Relaxed structures from a DFT study of these cases:
- a 2-atom In cluster on W(110)
- a single In adatom on W(110)
- a 3-atom In cluster on W(110)
- a 4-atom In cluster on W(110)
- a 5-atom In cluster on W(110)
- a 6-atom In cluster on W(110)

They can include metastable forms and reference structures, such as a clean host or a free molecule. Learned potentials proposed many of the starting structures, and made any amorphous part.

A slab (In3W96), relaxed in RPBE with the first 48 atoms held:
99
Lattice="11.0765 -7.8323 0 7.3843 10.443 0 0 0 25.4863" pbc="T T F"
W 7.384 -5.222 2.023
W 10.153 -5.222 2.023
W 3.692 -2.61 2.023
W 6.462 -2.61 2.023
W 9.231 -2.61 2.023
W 12 -2.61 2.023
W 0 0 2.023
W 2.769 0 2.023
W 5.538 0 2.023
W 8.307 0 2.023
W 11.076 0 2.023
W 13.846 0 2.023
W 1.846 2.61 2.023
W 4.615 2.61 2.023
W 7.384 2.61 2.023
W 10.153 2.61 2.023
W 12.923 2.61 2.023
W 15.692 2.61 2.023
W 3.693 5.222 2.023
W 6.462 5.222 2.023
W 9.231 5.222 2.023
W 12 5.222 2.023
W 5.538 7.832 2.023
W 8.307 7.832 2.023
W 9.231 -6.527 4.284
W 5.538 -3.916 4.284
W 8.307 -3.916 4.284
W 11.076 -3.916 4.284
W 1.846 -1.306 4.284
W 4.615 -1.306 4.284
W 7.384 -1.306 4.284
W 10.153 -1.306 4.284
W 12.923 -1.306 4.284
W 0.923 1.306 4.284
W 3.692 1.306 4.284
W 6.462 1.306 4.284
W 9.231 1.306 4.284
W 12 1.306 4.284
W 14.769 1.306 4.284
W 2.769 3.916 4.284
W 5.538 3.916 4.284
W 8.307 3.916 4.284
W 11.076 3.916 4.284
W 13.846 3.916 4.284
W 4.615 6.527 4.284
W 7.384 6.527 4.284
W 10.153 6.527 4.284
W 6.462 9.138 4.284
W 13.842 0.001 6.549
W 7.387 2.619 6.547
W 15.69 2.614 6.549
W 6.463 5.227 6.541
W 8.303 7.828 6.541
W 11.07 7.828 6.547
W 11.074 -7.831 6.556
W 7.387 -5.22 6.552
W 10.158 -5.222 6.557
W 6.458 -2.611 6.559
W 9.228 -2.609 6.56
W 12.002 -2.615 6.557
W 14.767 -2.609 6.556
W 2.772 -0.003 6.55
W 5.544 -0.004 6.551
W 8.307 0.003 6.559
W 11.076 -0.003 6.552
W 16.61 0.003 6.552
W 1.846 2.611 6.553
W 4.619 2.609 6.55
W 10.156 2.608 6.553
W 12.924 2.61 6.551
W 9.233 5.22 6.553
W 12.003 5.22 6.553
W 8.309 -3.913 8.736
W 11.088 -3.924 8.736
W 10.151 -1.308 8.736
W 12.923 -1.302 8.73
W 15.68 -1.288 8.732
W 3.696 1.303 8.717
W 9.244 1.3 8.729
W 12.004 1.306 8.731
W 14.763 1.31 8.732
W 17.518 1.311 8.733
W 8.318 3.918 8.731
W 11.085 3.91 8.733
W 13.847 3.911 8.731
W 16.612 3.914 8.73
W 7.383 6.528 8.722
W 10.156 6.517 8.731
W 12.932 6.516 8.729
W 4.574 -1.354 8.766
W 7.384 -1.305 8.776
W 0.916 1.291 8.764
W 6.494 1.36 8.766
W 2.78 3.928 8.764
W 5.563 3.965 8.754
W 9.193 9.098 8.754
In 5.89 -0.249 11.21
In 2.745 -0.106 11.156
In 4.707 2.669 11.156

A slab (In3W96), relaxed in PBEsol with the first 48 atoms held:
99
Lattice="10.9275 -7.7269 0 7.285 10.3025 0 0 0 25.1433" pbc="T T F"
W 7.285 -5.151 1.995
W 10.017 -5.151 1.995
W 3.643 -2.575 1.995
W 6.375 -2.575 1.995
W 9.106 -2.575 1.995
W 11.838 -2.575 1.995
W 0 0 1.995
W 2.732 0 1.995
W 5.464 0 1.995
W 8.195 0 1.995
W 10.927 0 1.995
W 13.659 0 1.995
W 1.821 2.575 1.995
W 4.553 2.575 1.995
W 7.285 2.575 1.995
W 10.017 2.575 1.995
W 12.749 2.575 1.995
W 15.481 2.575 1.995
W 3.643 5.151 1.995
W 6.375 5.151 1.995
W 9.106 5.151 1.995
W 11.838 5.151 1.995
W 5.464 7.727 1.995
W 8.195 7.727 1.995
W 9.106 -6.439 4.227
W 5.464 -3.863 4.227
W 8.195 -3.863 4.227
W 10.927 -3.863 4.227
W 1.821 -1.288 4.227
W 4.553 -1.288 4.227
W 7.285 -1.288 4.227
W 10.017 -1.288 4.227
W 12.749 -1.288 4.227
W 0.911 1.288 4.227
W 3.643 1.288 4.227
W 6.375 1.288 4.227
W 9.106 1.288 4.227
W 11.838 1.288 4.227
W 14.57 1.288 4.227
W 2.732 3.863 4.227
W 5.464 3.863 4.227
W 8.195 3.863 4.227
W 10.927 3.863 4.227
W 13.659 3.863 4.227
W 4.553 6.439 4.227
W 7.285 6.44 4.227
W 10.017 6.44 4.227
W 6.375 9.015 4.227
W 6.377 5.158 6.447
W 8.19 7.722 6.448
W 10.925 -7.725 6.466
W 10.022 -5.152 6.467
W 7.288 -5.15 6.46
W 12.747 -5.15 6.463
W 6.372 -2.575 6.47
W 9.103 -2.574 6.47
W 11.84 -2.58 6.467
W 14.567 -2.573 6.465
W 2.732 -0.005 6.455
W 5.47 -0.005 6.459
W 8.195 0.002 6.47
W 10.927 -0.004 6.46
W 13.655 0.001 6.457
W 16.387 0.003 6.46
W 4.558 2.577 6.455
W 7.289 2.585 6.454
W 10.02 2.573 6.461
W 12.75 2.575 6.459
W 15.479 2.579 6.457
W 9.109 5.149 6.463
W 11.842 5.149 6.461
W 10.92 7.72 6.454
W 8.197 -3.86 8.619
W 10.939 -3.872 8.621
W 4.509 -1.342 8.646
W 10.015 -1.29 8.619
W 12.75 -1.285 8.614
W 15.468 -1.27 8.615
W 3.644 1.287 8.578
W 6.411 1.347 8.646
W 9.122 1.283 8.613
W 11.843 1.288 8.614
W 14.564 1.292 8.614
W 17.281 1.294 8.615
W 5.49 3.917 8.632
W 8.207 3.865 8.614
W 10.937 3.857 8.616
W 13.661 3.858 8.614
W 16.389 3.862 8.614
W 7.285 6.439 8.603
W 10.02 6.428 8.614
W 12.758 6.426 8.613
W 9.064 8.972 8.632
W 7.284 -1.287 8.664
W 0.902 1.272 8.653
W 2.744 3.877 8.652
In 2.731 -0.076 10.938
In 4.625 2.602 10.938
In 5.76 -0.209 10.989

A slab (In3W96), relaxed in RPBE with the first 48 atoms held:
99
Lattice="11.0765 -7.8323 0 7.3843 10.443 0 0 0 25.4863" pbc="T T F"
W 7.384 -5.222 2.023
W 10.153 -5.222 2.023
W 3.692 -2.61 2.023
W 6.462 -2.61 2.023
W 9.231 -2.61 2.023
W 12 -2.61 2.023
W 0 0 2.023
W 2.769 0 2.023
W 5.538 0 2.023
W 8.307 0 2.023
W 11.076 0 2.023
W 13.846 0 2.023
W 1.846 2.61 2.023
W 4.615 2.61 2.023
W 7.384 2.61 2.023
W 10.153 2.61 2.023
W 12.923 2.61 2.023
W 15.692 2.61 2.023
W 3.693 5.222 2.023
W 6.462 5.222 2.023
W 9.231 5.222 2.023
W 12 5.222 2.023
W 5.538 7.832 2.023
W 8.307 7.832 2.023
W 9.231 -6.527 4.284
W 5.538 -3.916 4.284
W 8.307 -3.916 4.284
W 11.076 -3.916 4.284
W 1.846 -1.306 4.284
W 4.615 -1.306 4.284
W 7.384 -1.306 4.284
W 10.153 -1.306 4.284
W 12.923 -1.306 4.284
W 0.923 1.306 4.284
W 3.692 1.306 4.284
W 6.462 1.306 4.284
W 9.231 1.306 4.284
W 12 1.306 4.284
W 14.769 1.306 4.284
W 2.769 3.916 4.284
W 5.538 3.916 4.284
W 8.307 3.916 4.284
W 11.076 3.916 4.284
W 13.846 3.916 4.284
W 4.615 6.527 4.284
W 7.384 6.527 4.284
W 10.153 6.527 4.284
W 6.462 9.138 4.284
W 8.31 -0.002 6.548
W 4.613 2.613 6.548
W 9.232 5.224 6.54
W 11.074 7.829 6.54
W 11.075 -7.83 6.551
W 7.387 -5.222 6.551
W 10.154 -5.22 6.555
W 6.46 -2.615 6.554
W 9.229 -2.608 6.555
W 12 -2.611 6.558
W 2.765 -0.003 6.554
W 5.54 0.003 6.552
W 11.074 0.001 6.555
W 13.845 -0.001 6.555
W 16.612 0.001 6.551
W 1.849 2.61 6.555
W 7.382 2.608 6.552
W 10.157 2.614 6.554
W 12.924 2.608 6.551
W 15.692 2.611 6.552
W 3.694 5.219 6.555
W 6.463 5.226 6.554
W 12.003 5.219 6.552
W 8.304 7.835 6.553
W 9.232 -6.525 8.736
W 11.996 -6.524 8.731
W 8.311 -3.918 8.731
W 11.078 -3.915 8.739
W 4.58 -1.355 8.738
W 10.144 -1.299 8.735
W 12.922 -1.307 8.739
W 15.688 -1.303 8.731
W 12.003 1.303 8.731
W 14.767 1.303 8.736
W 17.529 1.312 8.734
W 2.779 3.91 8.735
W 11.088 3.914 8.736
W 13.854 3.91 8.734
W 8.343 3.966 8.738
W 7.378 6.537 8.736
W 10.153 6.527 8.721
W 12.928 6.517 8.736
W 9.219 9.14 8.736
W 7.384 -1.315 8.76
W 3.683 1.302 8.76
W 6.461 1.305 8.762
W 9.239 1.309 8.76
W 5.539 3.926 8.76
In 5.456 -0.121 11.135
In 7.471 2.729 11.135
In 6.442 1.319 13.645

A slab (In3W96), relaxed in PBEsol with the first 48 atoms held:
99
Lattice="10.9275 -7.7269 0 7.285 10.3025 0 0 0 25.1433" pbc="T T F"
W 7.285 -5.151 1.995
W 10.017 -5.151 1.995
W 3.643 -2.575 1.995
W 6.375 -2.575 1.995
W 9.106 -2.575 1.995
W 11.838 -2.575 1.995
W 0 0 1.995
W 2.732 0 1.995
W 5.464 0 1.995
W 8.195 0 1.995
W 10.927 0 1.995
W 13.659 0 1.995
W 1.821 2.575 1.995
W 4.553 2.575 1.995
W 7.285 2.575 1.995
W 10.017 2.575 1.995
W 12.749 2.575 1.995
W 15.481 2.575 1.995
W 3.643 5.151 1.995
W 6.375 5.151 1.995
W 9.106 5.151 1.995
W 11.838 5.151 1.995
W 5.464 7.727 1.995
W 8.195 7.727 1.995
W 9.106 -6.439 4.227
W 5.464 -3.863 4.227
W 8.195 -3.863 4.227
W 10.927 -3.863 4.227
W 1.821 -1.288 4.227
W 4.553 -1.288 4.227
W 7.285 -1.288 4.227
W 10.017 -1.288 4.227
W 12.749 -1.288 4.227
W 0.911 1.288 4.227
W 3.643 1.288 4.227
W 6.375 1.288 4.227
W 9.106 1.288 4.227
W 11.838 1.288 4.227
W 14.57 1.288 4.227
W 2.732 3.863 4.227
W 5.464 3.863 4.227
W 8.195 3.863 4.227
W 10.927 3.863 4.227
W 13.659 3.863 4.227
W 4.553 6.439 4.227
W 7.285 6.44 4.227
W 10.017 6.44 4.227
W 6.375 9.015 4.227
W 9.109 5.156 6.443
W 10.924 7.722 6.443
W 10.926 -7.724 6.459
W 7.288 -5.152 6.459
W 10.018 -5.149 6.463
W 6.373 -2.58 6.463
W 9.104 -2.572 6.465
W 11.838 -2.576 6.466
W 2.728 -0.003 6.463
W 5.465 0.002 6.457
W 8.197 -0.001 6.46
W 10.924 0.001 6.465
W 13.658 -0.002 6.463
W 16.388 0.001 6.459
W 1.825 2.575 6.465
W 4.551 2.577 6.46
W 7.284 2.574 6.457
W 10.021 2.578 6.463
W 12.75 2.573 6.459
W 15.481 2.576 6.46
W 3.644 5.148 6.465
W 11.843 5.148 6.46
W 6.375 5.156 6.463
W 8.191 7.73 6.461
W 9.108 -6.436 8.617
W 11.834 -6.437 8.613
W 8.199 -3.866 8.613
W 10.928 -3.862 8.622
W 4.51 -1.349 8.61
W 7.282 -1.301 8.646
W 10.008 -1.281 8.619
W 12.748 -1.289 8.622
W 15.477 -1.285 8.613
W 3.631 1.28 8.646
W 6.374 1.288 8.643
W 9.117 1.295 8.645
W 11.842 1.285 8.613
W 14.568 1.285 8.617
W 17.293 1.294 8.616
W 2.741 3.857 8.619
W 5.467 3.877 8.646
W 8.239 3.924 8.611
W 10.943 3.862 8.619
W 13.668 3.858 8.616
W 10.017 6.439 8.6
W 12.755 6.425 8.619
W 7.278 6.453 8.619
W 9.091 9.016 8.619
In 5.381 -0.124 10.916
In 7.375 2.696 10.916
In 6.371 1.29 13.242

A slab (In4W96), relaxed in r2SCAN+rVV10 with the first 48 atoms held:
100
Lattice="10.9521 -7.7443 0 7.3014 10.3257 0 0 0 25.2" pbc="T T F"
W 7.301 -5.163 2
W 10.039 -5.163 2
W 3.651 -2.581 2
W 6.389 -2.581 2
W 9.127 -2.581 2
W 11.865 -2.581 2
W 0 0 2
W 2.738 0 2
W 5.476 0 2
W 8.214 0 2
W 10.952 0 2
W 13.69 0 2
W 1.825 2.581 2
W 4.563 2.581 2
W 7.301 2.581 2
W 10.039 2.581 2
W 12.778 2.581 2
W 15.516 2.581 2
W 3.651 5.163 2
W 6.389 5.163 2
W 9.127 5.163 2
W 11.865 5.163 2
W 5.476 7.744 2
W 8.214 7.744 2
W 9.127 -6.454 4.236
W 5.476 -3.872 4.236
W 8.214 -3.872 4.236
W 10.952 -3.872 4.236
W 1.825 -1.291 4.236
W 4.563 -1.291 4.236
W 7.301 -1.291 4.236
W 10.039 -1.291 4.236
W 12.778 -1.291 4.236
W 0.913 1.291 4.236
W 3.651 1.291 4.236
W 6.389 1.291 4.236
W 9.127 1.291 4.236
W 11.865 1.291 4.236
W 14.603 1.291 4.236
W 2.738 3.872 4.236
W 5.476 3.872 4.236
W 8.214 3.872 4.236
W 10.952 3.872 4.236
W 13.69 3.872 4.236
W 4.563 6.454 4.236
W 7.301 6.454 4.236
W 10.039 6.454 4.236
W 6.389 9.035 4.236
W 7.306 -5.164 6.492
W 10.035 -5.16 6.489
W 3.648 -2.578 6.492
W 6.389 -2.581 6.495
W 9.129 -2.585 6.492
W 11.867 -2.575 6.473
W 2.742 -0.003 6.49
W 5.472 0.001 6.492
W 8.212 -0.003 6.477
W 10.947 0.002 6.478
W 13.684 0.004 6.48
W 1.827 2.583 6.47
W 4.569 2.586 6.474
W 7.305 2.578 6.478
W 10.04 2.581 6.476
W 12.774 2.585 6.478
W 15.51 2.577 6.474
W 3.658 5.173 6.457
W 6.395 5.158 6.479
W 9.131 5.161 6.478
W 11.867 5.166 6.477
W 5.469 7.734 6.457
W 8.211 7.738 6.474
W 7.3 10.324 6.47
W 5.479 -3.867 8.644
W 7.298 -1.295 8.644
W 10.034 -1.281 8.64
W 12.767 -1.27 8.641
W 0.913 1.291 8.6
W 6.4 1.289 8.64
W 9.129 1.294 8.634
W 11.855 1.297 8.644
W 14.579 1.294 8.641
W 2.786 3.939 8.627
W 5.5 3.869 8.641
W 8.223 3.866 8.644
W 10.95 3.869 8.634
W 13.679 3.874 8.64
W 7.312 6.432 8.641
W 10.045 6.444 8.64
W 4.563 6.454 8.625
W 6.341 8.968 8.627
W 8.227 -3.881 8.707
W 11.008 -3.819 8.689
W 4.55 -1.281 8.707
W 3.682 1.361 8.689
W 16.396 3.802 8.689
W 9.071 8.982 8.689
In 9.834 -5.018 11.026
In 2.944 -0.145 11.026
In 1.91 2.701 10.971
In 7.217 10.206 10.971

A slab (In4W96), relaxed in r2SCAN+rVV10 with the first 48 atoms held:
100
Lattice="10.9521 -7.7443 0 7.3014 10.3257 0 0 0 25.2" pbc="T T F"
W 7.301 -5.163 2
W 10.039 -5.163 2
W 3.651 -2.581 2
W 6.389 -2.581 2
W 9.127 -2.581 2
W 11.865 -2.581 2
W 0 0 2
W 2.738 0 2
W 5.476 0 2
W 8.214 0 2
W 10.952 0 2
W 13.69 0 2
W 1.825 2.581 2
W 4.563 2.581 2
W 7.301 2.581 2
W 10.039 2.581 2
W 12.778 2.581 2
W 15.516 2.581 2
W 3.651 5.163 2
W 6.389 5.163 2
W 9.127 5.163 2
W 11.865 5.163 2
W 5.476 7.744 2
W 8.214 7.744 2
W 9.127 -6.454 4.236
W 5.476 -3.872 4.236
W 8.214 -3.872 4.236
W 10.952 -3.872 4.236
W 1.825 -1.291 4.236
W 4.563 -1.291 4.236
W 7.301 -1.291 4.236
W 10.039 -1.291 4.236
W 12.778 -1.291 4.236
W 0.913 1.291 4.236
W 3.651 1.291 4.236
W 6.389 1.291 4.236
W 9.127 1.291 4.236
W 11.865 1.291 4.236
W 14.603 1.291 4.236
W 2.738 3.872 4.236
W 5.476 3.872 4.236
W 8.214 3.872 4.236
W 10.952 3.872 4.236
W 13.69 3.872 4.236
W 4.563 6.454 4.236
W 7.301 6.454 4.236
W 10.039 6.454 4.236
W 6.389 9.035 4.236
W 7.296 -5.161 6.481
W 10.041 -5.163 6.479
W 3.653 -2.58 6.481
W 6.392 -2.581 6.483
W 9.13 -2.584 6.489
W 11.865 -2.583 6.479
W 14.605 -2.574 6.474
W 2.737 -0.002 6.483
W 5.476 0 6.486
W 8.215 -0.003 6.483
W 10.948 0.004 6.481
W 13.694 0.009 6.461
W 1.829 2.579 6.485
W 4.565 2.583 6.483
W 7.301 2.579 6.481
W 10.035 2.582 6.477
W 12.77 2.586 6.478
W 15.508 2.575 6.461
W 18.247 2.577 6.474
W 6.391 5.161 6.479
W 9.128 5.162 6.477
W 11.863 5.167 6.477
W 5.481 7.741 6.479
W 8.217 7.742 6.479
W 4.564 -1.287 8.648
W 7.314 -1.299 8.647
W 12.823 -1.22 8.627
W 6.386 1.289 8.648
W 9.127 1.294 8.641
W 11.853 1.313 8.646
W 14.6 1.292 8.627
W 16.377 3.806 8.627
W 5.494 3.868 8.641
W 8.217 3.868 8.641
W 10.944 3.878 8.644
W 13.665 3.875 8.646
W 7.309 6.448 8.642
W 4.578 6.456 8.644
W 10.044 6.452 8.641
W 12.774 6.452 8.641
W 6.391 9.021 8.644
W 9.137 9.02 8.641
W 11.815 -6.51 8.676
W 8.196 -3.883 8.671
W 10.966 -3.882 8.686
W 13.727 -3.806 8.676
W 10.044 -1.27 8.671
W 3.648 1.292 8.673
In 9.834 -5.278 10.973
In 11.903 -2.349 10.973
In 2.186 2.327 10.998
In 11.488 -4.25 13.126

A slab (In4W96), relaxed in RPBE with the first 48 atoms held:
100
Lattice="11.0765 -7.8323 0 7.3843 10.443 0 0 0 25.4863" pbc="T T F"
W 7.384 -5.222 2.023
W 10.153 -5.222 2.023
W 3.692 -2.61 2.023
W 6.462 -2.61 2.023
W 9.231 -2.61 2.023
W 12 -2.61 2.023
W 0 0 2.023
W 2.769 0 2.023
W 5.538 0 2.023
W 8.307 0 2.023
W 11.076 0 2.023
W 13.846 0 2.023
W 1.846 2.61 2.023
W 4.615 2.61 2.023
W 7.384 2.61 2.023
W 10.153 2.61 2.023
W 12.923 2.61 2.023
W 15.692 2.61 2.023
W 3.693 5.222 2.023
W 6.462 5.222 2.023
W 9.231 5.222 2.023
W 12 5.222 2.023
W 5.538 7.832 2.023
W 8.307 7.832 2.023
W 9.231 -6.527 4.284
W 5.538 -3.916 4.284
W 8.307 -3.916 4.284
W 11.076 -3.916 4.284
W 1.846 -1.306 4.284
W 4.615 -1.306 4.284
W 7.384 -1.306 4.284
W 10.153 -1.306 4.284
W 12.923 -1.306 4.284
W 0.923 1.306 4.284
W 3.692 1.306 4.284
W 6.462 1.306 4.284
W 9.231 1.306 4.284
W 12 1.306 4.284
W 14.769 1.306 4.284
W 2.769 3.916 4.284
W 5.538 3.916 4.284
W 8.307 3.916 4.284
W 11.076 3.916 4.284
W 13.846 3.916 4.284
W 4.615 6.527 4.284
W 7.384 6.527 4.284
W 10.153 6.527 4.284
W 6.462 9.138 4.284
W 12.003 -2.606 6.548
W 0 0 6.547
W 8.305 -0.003 6.55
W 1.846 2.611 6.547
W 4.618 2.615 6.548
W 10.154 2.611 6.549
W 15.689 2.606 6.548
W 3.698 5.23 6.534
W 12.002 5.224 6.55
W 5.532 7.824 6.534
W 8.304 7.828 6.548
W 7.388 -5.223 6.563
W 10.151 -5.22 6.562
W 3.689 -2.607 6.563
W 6.461 -2.611 6.566
W 9.233 -2.614 6.563
W 2.771 -0.001 6.562
W 5.534 0.001 6.563
W 11.072 0.001 6.551
W 13.84 0.004 6.553
W 7.386 2.607 6.551
W 12.921 2.615 6.551
W 6.466 5.218 6.553
W 9.235 5.221 6.551
W 5.54 -3.913 8.734
W 7.382 -1.309 8.734
W 10.15 -1.296 8.731
W 12.915 -1.287 8.732
W 0.923 1.305 8.715
W 6.471 1.305 8.731
W 9.233 1.309 8.725
W 11.991 1.311 8.734
W 14.749 1.307 8.732
W 5.558 3.915 8.732
W 8.316 3.91 8.734
W 11.074 3.913 8.725
W 13.836 3.916 8.731
W 2.812 3.977 8.731
W 4.615 6.527 8.718
W 7.392 6.509 8.732
W 10.157 6.518 8.731
W 6.418 9.077 8.731
W 8.318 -3.923 8.788
W 11.125 -3.869 8.775
W 4.605 -1.298 8.788
W 3.72 1.367 8.775
W 16.587 3.855 8.775
W 9.182 9.091 8.775
In 9.863 -5.016 11.219
In 3.058 -0.205 11.219
In 1.947 2.754 11.164
In 7.282 10.3 11.164

A slab (In4W96), relaxed in PBEsol with the first 48 atoms held:
100
Lattice="10.9275 -7.7269 0 7.285 10.3025 0 0 0 25.1433" pbc="T T F"
W 7.285 -5.151 1.995
W 10.017 -5.151 1.995
W 3.643 -2.575 1.995
W 6.375 -2.575 1.995
W 9.106 -2.575 1.995
W 11.838 -2.575 1.995
W 0 0 1.995
W 2.732 0 1.995
W 5.464 0 1.995
W 8.195 0 1.995
W 10.927 0 1.995
W 13.659 0 1.995
W 1.821 2.575 1.995
W 4.553 2.575 1.995
W 7.285 2.575 1.995
W 10.017 2.575 1.995
W 12.749 2.575 1.995
W 15.481 2.575 1.995
W 3.643 5.151 1.995
W 6.375 5.151 1.995
W 9.106 5.151 1.995
W 11.838 5.151 1.995
W 5.464 7.727 1.995
W 8.195 7.727 1.995
W 9.106 -6.439 4.227
W 5.464 -3.863 4.227
W 8.195 -3.863 4.227
W 10.927 -3.863 4.227
W 1.821 -1.288 4.227
W 4.553 -1.288 4.227
W 7.285 -1.288 4.227
W 10.017 -1.288 4.227
W 12.749 -1.288 4.227
W 0.911 1.288 4.227
W 3.643 1.288 4.227
W 6.375 1.288 4.227
W 9.106 1.288 4.227
W 11.838 1.288 4.227
W 14.57 1.288 4.227
W 2.732 3.863 4.227
W 5.464 3.863 4.227
W 8.195 3.863 4.227
W 10.927 3.863 4.227
W 13.659 3.863 4.227
W 4.553 6.439 4.227
W 7.285 6.44 4.227
W 10.017 6.44 4.227
W 6.375 9.015 4.227
W 3.65 5.161 6.438
W 5.457 7.717 6.438
W 7.289 -5.152 6.474
W 10.014 -5.149 6.472
W 3.64 -2.571 6.474
W 6.374 -2.576 6.477
W 9.108 -2.58 6.474
W 11.842 -2.57 6.454
W 2.735 -0.002 6.472
W 5.459 0.001 6.474
W 8.193 -0.004 6.458
W 10.922 0 6.459
W 13.653 0.004 6.462
W 1.823 2.578 6.452
W 4.558 2.581 6.454
W 7.287 2.571 6.459
W 10.017 2.576 6.457
W 12.747 2.58 6.459
W 15.476 2.57 6.454
W 6.38 5.147 6.461
W 9.111 5.151 6.459
W 11.841 5.155 6.458
W 8.192 7.721 6.455
W 7.283 10.3 6.452
W 5.466 -3.86 8.618
W 7.282 -1.291 8.619
W 10.014 -1.277 8.614
W 12.739 -1.268 8.615
W 0.911 1.288 8.576
W 6.385 1.289 8.614
W 9.108 1.29 8.608
W 11.829 1.294 8.616
W 14.548 1.29 8.615
W 2.779 3.93 8.605
W 5.486 3.861 8.615
W 8.205 3.857 8.616
W 10.925 3.861 8.608
W 13.649 3.863 8.614
W 4.553 6.439 8.598
W 7.294 6.419 8.615
W 10.019 6.429 8.614
W 6.328 8.949 8.605
W 8.206 -3.871 8.676
W 10.978 -3.812 8.658
W 4.543 -1.28 8.676
W 3.674 1.353 8.658
W 16.36 3.799 8.658
W 9.055 8.964 8.659
In 1.904 2.693 10.948
In 7.203 10.186 10.949
In 9.792 -4.992 11.001
In 2.956 -0.159 11.001

A slab (In4W96), relaxed in RPBE with the first 48 atoms held:
100
Lattice="11.0765 -7.8323 0 7.3843 10.443 0 0 0 25.4863" pbc="T T F"
W 7.384 -5.222 2.023
W 10.153 -5.222 2.023
W 3.692 -2.61 2.023
W 6.462 -2.61 2.023
W 9.231 -2.61 2.023
W 12 -2.61 2.023
W 0 0 2.023
W 2.769 0 2.023
W 5.538 0 2.023
W 8.307 0 2.023
W 11.076 0 2.023
W 13.846 0 2.023
W 1.846 2.61 2.023
W 4.615 2.61 2.023
W 7.384 2.61 2.023
W 10.153 2.61 2.023
W 12.923 2.61 2.023
W 15.692 2.61 2.023
W 3.693 5.222 2.023
W 6.462 5.222 2.023
W 9.231 5.222 2.023
W 12 5.222 2.023
W 5.538 7.832 2.023
W 8.307 7.832 2.023
W 9.231 -6.527 4.284
W 5.538 -3.916 4.284
W 8.307 -3.916 4.284
W 11.076 -3.916 4.284
W 1.846 -1.306 4.284
W 4.615 -1.306 4.284
W 7.384 -1.306 4.284
W 10.153 -1.306 4.284
W 12.923 -1.306 4.284
W 0.923 1.306 4.284
W 3.692 1.306 4.284
W 6.462 1.306 4.284
W 9.231 1.306 4.284
W 12 1.306 4.284
W 14.769 1.306 4.284
W 2.769 3.916 4.284
W 5.538 3.916 4.284
W 8.307 3.916 4.284
W 11.076 3.916 4.284
W 13.846 3.916 4.284
W 4.615 6.527 4.284
W 7.384 6.527 4.284
W 10.153 6.527 4.284
W 6.462 9.138 4.284
W 14.77 -2.603 6.548
W 13.848 0.007 6.537
W 10.149 2.611 6.549
W 15.686 2.606 6.537
W 18.454 2.607 6.548
W 9.232 5.221 6.55
W 11.998 5.225 6.549
W 10.156 -5.221 6.555
W 3.694 -2.609 6.554
W 6.465 -2.611 6.556
W 9.233 -2.612 6.558
W 12.001 -2.613 6.555
W 2.767 -0.002 6.556
W 5.537 0.001 6.559
W 8.309 -0.004 6.556
W 11.074 0.003 6.555
W 1.85 2.608 6.555
W 4.616 2.614 6.556
W 7.384 2.608 6.554
W 12.917 2.615 6.551
W 6.463 5.22 6.552
W 14.765 5.223 6.555
W 5.541 7.83 6.552
W 8.31 7.831 6.552
W 4.616 -1.301 8.737
W 7.398 -1.315 8.736
W 12.96 -1.245 8.735
W 6.458 1.303 8.737
W 9.231 1.309 8.731
W 11.99 1.326 8.735
W 14.766 1.307 8.72
W 5.554 3.913 8.731
W 8.31 3.913 8.731
W 11.069 3.922 8.734
W 13.823 3.919 8.735
W 16.57 3.861 8.735
W 4.626 6.528 8.734
W 7.392 6.522 8.733
W 10.157 6.525 8.731
W 12.919 6.525 8.731
W 6.464 9.127 8.734
W 9.239 9.125 8.731
W 11.953 -6.577 8.771
W 8.292 -3.928 8.761
W 11.09 -3.926 8.769
W 13.878 -3.855 8.771
W 10.16 -1.287 8.761
W 3.687 1.309 8.766
In 9.979 -5.324 11.158
In 12.039 -2.412 11.158
In 2.234 2.336 11.188
In 11.661 -4.331 13.559
